Computed properties of BaAuCd3 (I4mm)

This crystal was built from BaAuIn3 (I4mm; itself a constructed crystal) by replacing In by Cd.

Method
We optimised the atoms and lattice with plane-wave r2SCAN in our DFT code, keeping the symmetry. For comparison we relaxed it with the hybrid HSE06 (our DFT code), PBEsol (our DFT code) and the machine-learned potential PET-OMat-S.

Computing times, on virtual CPUs of a shared AMD EPYC server
Method | k-points | One run
r2SCAN (our DFT code) | 8×8×8 | 88 s on 1 CPU
PBEsol (our DFT code) | 8×8×8 | 57 s on 1 CPU
r2SCAN+SOC (our DFT code) | 8×8×8 | 87 s on 2 CPUs
MS0 (VASP) | 8×8×8 | not given
HSE06 (our DFT code) | 7×7×7 | 57 s on 6 CPUs
PET-OMat-S | n/a | under 1 s on 1 CPU
One run is the wall time to compute the 5-atom cell from scratch, at fixed geometry with those k-points, plus any analysis of its bands, orbitals and charges, which differs between methods.

HSE06 tends to make a metal's bands too wide and its moments too large, so a GGA is often nearer to measurement. The density of states is a broadened average over interpolated bands, and can be 20% or more from the value at the Fermi level itself.

Structure
data_BaAuCd3
_symmetry_space_group_name_H-M 'I4mm'
_symmetry_Int_Tables_number 107
_cell_length_a 4.665
_cell_length_b 4.665
_cell_length_c 12.442
_cell_angle_alpha 90
_cell_angle_beta 90
_cell_angle_gamma 90
loop_
_atom_site_label
_atom_site_fract_x
_atom_site_fract_y
_atom_site_fract_z
Cd1 0 0 0.3884
Cd2 0 0.5 0.2483
Ba1 0 0 0.0092
Au1 0 0 0.6137

Properties
Formation energy (eV/atom): r2SCAN gives −0.435, HSE06 gives −0.396, PBEsol gives −0.375, PET-OMat-S gives −0.413
Volume per atom (Å³): r2SCAN gives 27.07, HSE06 gives 27.67, PBEsol gives 26.01, PET-OMat-S gives 28.01
Bulk modulus (GPa): HSE06 gives 41, PBEsol gives 51, PET-OMat-S gives 43
Density of states at E_F (states/eV per atom): r2SCAN gives 0.58, HSE06 gives 0.52, PBEsol gives 0.60
Highest phonon at Γ (cm⁻¹): r2SCAN gives 126, HSE06 gives 119, PBEsol gives 135, PET-OMat-S gives 124

It has no band gap in r2SCAN. It has none in HSE06 either.

Stability
At 0 K, r2SCAN finds no imaginary vibration at the zone centre.